Relaxed structures: Fm-3m Co2MnSi(110) on Fm-3m HoAs(100)

3 cells of Co2MnSi(110) on 4 of HoAs(100), with [001] along [001]; the film is strained by +3.4% and −2.5% in the plane and −0.5% along its normal. The learned potential PET-MAD placed the film on the substrate, for up to three pairs of terminations. DFT then relaxed up to 6 Å on each side of the interface, with the rest of the substrate held and the rest of the film rigid, and the same atoms of each slab alone.

The interface (16 As, 36 Co, 16 Ho, 18 Mn and 18 Si atoms), relaxed in r2SCAN+rVV10:
104
Lattice="4.0753 4.0753 0 -8.1507 8.1507 0 0 0 34.56" pbc="T T F"
As -0.001 0.005 6.739
As -4.076 4.081 6.739
As -0.001 4.081 6.739
As -4.076 8.156 6.739
Ho -2.04 2.044 6.883
Ho 2.035 2.044 6.883
Ho -6.116 6.12 6.883
Ho -2.04 6.12 6.883
Ho -0.001 0.004 9.685
As -2.04 2.042 9.715
As 2.035 2.041 9.715
Ho -4.076 4.079 9.685
Ho -0.001 4.079 9.685
As -6.115 6.117 9.715
As -2.04 6.117 9.715
Ho -4.076 8.155 9.685
As -4.082 4.083 12.507
As 0.013 4.063 12.541
Ho -2.044 6.12 12.517
As -4.101 8.177 12.541
As -0.007 0.007 12.63
Ho -2.046 2.046 12.582
Ho 2.031 2.044 12.569
Ho -6.118 6.118 12.582
Ho -4.088 4.09 15.328
Ho -0.086 4.16 15.322
As -2.046 6.122 15.252
Ho -4.008 8.08 15.323
Ho 4.059 4.085 15.505
As 1.964 6.183 15.613
As -1.996 10.143 15.617
As 2.021 2.045 15.942
Mn -2.068 6.125 17.674
Co -1.784 3.635 17.805
Co 0.424 5.843 17.806
Co -4.558 6.409 17.806
Co -2.35 8.617 17.807
Co 0.955 1 17.976
Co 3.06 3.104 17.974
Mn 0.661 3.398 17.965
Mn -4.797 8.855 17.958
Si 2.724 5.41 18.078
Si -0.029 8.165 18.141
Si -2.783 10.918 18.081
Si -0.718 4.777 19.796
Si -3.419 7.478 19.794
Si 2.007 2.052 19.945
Co -0.364 2.406 19.916
Mn 4.044 4.089 19.943
Co 1.652 4.423 19.916
Co -3.037 5.159 19.858
Mn 1.322 6.812 19.883
Co -1.1 7.096 19.857
Co -5.789 7.833 19.915
Mn -1.384 9.518 19.884
Co -3.774 9.847 19.915
Co -1.738 3.756 21.838
Co 0.303 5.796 21.838
Co -4.443 6.461 21.838
Si -0.032 8.166 21.839
Co -2.402 8.502 21.838
Co 0.985 1.032 21.863
Co 3.027 3.074 21.863
Mn 0.637 3.421 21.868
Si 2.676 5.458 21.873
Mn -2.07 6.128 21.857
Mn -4.776 8.835 21.868
Si -2.74 10.874 21.873
Si 2.008 2.051 23.807
Co -0.37 2.39 23.807
Mn 4.045 4.088 23.807
Co 1.668 4.428 23.807
Si -0.709 4.768 23.807
Co -3.087 5.107 23.807
Mn 1.328 6.805 23.807
Co -1.049 7.145 23.807
Si -3.426 7.484 23.807
Co -5.803 7.824 23.807
Mn -1.388 9.522 23.807
Co -3.766 9.862 23.807
Co 0.989 1.032 25.767
Co 3.026 3.07 25.767
Mn 0.649 3.409 25.767
Co -1.728 3.749 25.767
Si 2.687 5.447 25.767
Co 0.31 5.786 25.767
Mn -2.068 6.126 25.767
Co -4.445 6.466 25.767
Si -0.03 8.164 25.767
Co -2.407 8.503 25.767
Mn -4.785 8.843 25.767
Si -2.747 10.881 25.767
Si 2.008 2.051 27.728
Co -0.37 2.39 27.728
Mn 4.045 4.088 27.728
Co 1.668 4.428 27.728
Si -0.709 4.768 27.728
Co -3.087 5.107 27.728
Mn 1.328 6.805 27.728
Co -1.049 7.145 27.728
Si -3.426 7.484 27.728
Co -5.803 7.824 27.728
Mn -1.388 9.522 27.728
Co -3.766 9.862 27.728

The strained slab of Fm-3m Co2MnSi(110) alone (36 Co, 18 Mn and 18 Si atoms), relaxed in r2SCAN+rVV10:
72
Lattice="4.0753 4.0753 0 -8.1507 8.1507 0 0 0 23.04" pbc="T T F"
Co 0.921 0.95 6.63
Co 3.099 3.128 6.63
Mn 0.652 3.397 6.565
Co -1.796 3.667 6.63
Co 0.383 5.845 6.63
Mn -2.065 6.114 6.565
Co -4.513 6.383 6.63
Co -2.334 8.562 6.63
Mn -4.782 8.831 6.565
Si 2.689 5.435 6.739
Si -0.027 8.152 6.739
Si -2.744 10.869 6.739
Si 2.01 2.039 8.54
Si -0.707 4.756 8.54
Si -3.423 7.473 8.54
Co -0.35 2.395 8.599
Mn 4.048 4.077 8.612
Co 1.654 4.4 8.599
Co -3.067 5.112 8.599
Mn 1.331 6.793 8.612
Co -1.063 7.117 8.599
Co -5.784 7.829 8.599
Mn -1.386 9.51 8.612
Co -3.78 9.834 8.599
Co 0.991 1.019 10.546
Co 3.03 3.059 10.546
Co -1.726 3.736 10.546
Si 2.689 5.435 10.548
Co 0.313 5.776 10.546
Co -4.443 6.453 10.546
Si -0.027 8.152 10.548
Co -2.404 8.492 10.546
Si -2.744 10.869 10.548
Mn 0.652 3.397 10.555
Mn -2.065 6.114 10.555
Mn -4.782 8.831 10.555
Si 2.01 2.039 12.5
Co -0.367 2.378 12.5
Mn 4.048 4.077 12.5
Co 1.671 4.416 12.5
Si -0.707 4.756 12.5
Co -3.084 5.095 12.5
Mn 1.331 6.793 12.5
Co -1.046 7.133 12.5
Si -3.424 7.473 12.5
Co -5.801 7.812 12.5
Mn -1.386 9.51 12.5
Co -3.763 9.85 12.5
Co 0.992 1.02 14.461
Co 3.029 3.058 14.461
Mn 0.652 3.397 14.461
Co -1.725 3.737 14.461
Si 2.689 5.435 14.461
Co 0.312 5.775 14.461
Mn -2.065 6.114 14.461
Co -4.442 6.454 14.461
Si -0.027 8.152 14.461
Co -2.405 8.492 14.461
Mn -4.782 8.831 14.461
Si -2.744 10.869 14.461
Si 2.01 2.039 16.421
Co -0.367 2.378 16.421
Mn 4.048 4.077 16.421
Co 1.671 4.416 16.421
Si -0.707 4.756 16.421
Co -3.084 5.095 16.421
Mn 1.331 6.793 16.421
Co -1.046 7.133 16.421
Si -3.424 7.473 16.421
Co -5.801 7.812 16.421
Mn -1.386 9.51 16.421
Co -3.763 9.85 16.421
